Relaxed structures: GaSb/In0.0625Al0.1875Ga0.75As0.375Sb0.625 on In0.58Ga0.42As(001)

Each layer is strained to the substrate's lattice, and an alloy is one quasirandom cell.

Bulk GaSb, strained in its (001) plane (GaSb), relaxed in r2SCAN+rVV10:
{"group": "I-4m2", "cell": {"a": 4.174, "c": 6.289}, "sites": [["Ga", "2a", 0, 0, 0], ["Sb", "2d", 0, 0.5, 0.75]]}

Bulk In0.0625Al0.1875Ga0.75As0.375Sb0.625, strained in its (001) plane (3 Al, 6 As, 12 Ga, 1 In and 10 Sb atoms), relaxed in r2SCAN+rVV10:
32
Lattice="8.3481 0 0 0 8.3481 0 0 0 12.0624" pbc="T T T"
Ga 4.18 8.242 0.617
Ga 8.34 8.241 0.616
Ga 4.283 4.265 0.726
Ga 8.241 4.259 0.724
Sb 2.102 4.203 2.184
As 6.249 4.217 2.184
Sb 2.089 8.318 2.19
Sb 6.258 8.322 2.202
Ga 6.244 2.215 3.633
Ga 2.113 2.097 3.738
Ga 6.242 6.149 3.687
Al 2.111 6.253 3.801
Sb 8.319 2.213 5.231
Sb 4.216 2.116 5.324
Sb 8.309 6.137 5.255
Sb 4.222 6.24 5.347
Ga 4.292 8.345 6.885
In 8.237 8.347 6.857
Ga 4.181 4.187 6.961
Al 8.342 4.185 6.988
As 2.092 4.221 8.35
As 6.253 4.196 8.351
Sb 2.169 8.33 8.421
As 6.178 8.315 8.438
Ga 6.237 2.101 9.68
Ga 2.098 2.222 9.77
Ga 6.24 6.232 9.834
Al 2.097 6.14 9.927
Sb 4.203 2.126 11.287
Sb 8.311 2.111 11.258
As 4.2 6.205 11.277
As 8.315 6.214 11.257

A superlattice of the two layers (4 Al, 7 As, 43 Ga, 1 In and 41 Sb atoms), relaxed in r2SCAN:
96
Lattice="8.3481 0 0 0 8.3481 0 0 0 36.9678" pbc="T T T"
Ga 4.205 0.02 0.812
Ga 8.315 0.02 0.818
Ga 4.177 4.15 0.844
Ga 8.344 4.15 0.851
Sb 2.088 0.014 2.355
Sb 6.259 0.015 2.415
Sb 2.088 4.161 2.403
Sb 6.259 4.157 2.413
Ga 2.087 6.274 3.936
Ga 2.087 2.074 3.965
Ga 6.26 2.088 3.99
Ga 6.26 6.259 3.961
Sb 0.006 2.084 5.539
Sb 4.168 2.083 5.54
Sb 0.006 6.264 5.518
Sb 4.168 6.264 5.519
Ga 0.004 4.179 7.094
Ga 4.171 4.179 7.093
Ga 0.001 8.343 7.098
Ga 4.173 8.343 7.098
Sb 2.088 4.177 8.661
Sb 6.26 4.177 8.659
Sb 2.087 8.345 8.662
Sb 6.261 8.345 8.66
Ga 2.088 2.088 10.222
Ga 6.26 2.085 10.225
Ga 2.089 6.261 10.226
Ga 6.26 6.263 10.23
Sb 0.004 2.086 11.788
Sb 4.171 2.084 11.792
Sb 0.004 6.264 11.79
Sb 4.171 6.265 11.795
Ga 0.001 4.175 13.349
Ga 0.016 0.001 13.358
Ga 4.162 0.001 13.368
Ga 4.174 4.175 13.352
Sb 2.086 4.176 14.916
Sb 6.264 4.179 14.911
Sb 6.268 8.347 14.905
Sb 2.084 0 14.959
Ga 2.083 2.111 16.508
Ga 6.268 2.085 16.461
Ga 2.083 6.24 16.512
Ga 6.268 6.267 16.475
Sb 4.198 2.097 18.035
Sb 8.327 2.109 18.056
Sb 8.332 6.243 18.073
Sb 4.194 6.253 18.052
Ga 4.182 0.01 19.587
Ga 8.343 0.01 19.596
Ga 4.269 4.166 19.624
Ga 8.263 4.167 19.675
Sb 2.119 4.161 21.124
As 6.24 4.168 21.095
Sb 2.093 0.019 21.15
Sb 6.258 0.011 21.161
Ga 6.241 2.222 22.608
Ga 6.236 6.134 22.576
Ga 2.118 2.103 22.728
Al 2.116 6.251 22.694
Sb 8.31 6.127 24.146
Sb 8.317 2.216 24.192
Sb 4.222 6.237 24.248
Sb 4.22 2.117 24.288
Ga 4.294 8.329 25.808
In 8.237 8.325 25.774
Ga 4.181 4.201 25.883
Al 8.342 4.2 25.912
As 2.093 4.232 27.262
As 6.252 4.204 27.263
Sb 2.171 8.324 27.339
As 6.178 8.306 27.355
Ga 6.234 2.103 28.583
Ga 2.103 2.229 28.674
Ga 6.236 6.226 28.744
Al 2.101 6.136 28.839
Sb 8.31 2.115 30.149
As 8.313 6.207 30.146
Sb 4.205 2.136 30.197
As 4.201 6.191 30.186
Ga 8.34 8.235 31.544
Ga 4.178 8.236 31.557
Ga 4.289 4.268 31.722
Ga 8.231 4.262 31.675
Sb 2.074 4.208 33.142
Sb 2.081 8.306 33.114
Sb 6.263 8.315 33.124
As 6.272 4.226 33.179
Ga 2.082 2.081 34.649
Ga 6.265 2.18 34.573
Ga 6.266 6.187 34.665
Al 2.081 6.263 34.748
Sb 4.194 2.102 36.188
Sb 8.327 2.101 36.197
Sb 4.204 6.244 36.267
Sb 8.317 6.245 36.278
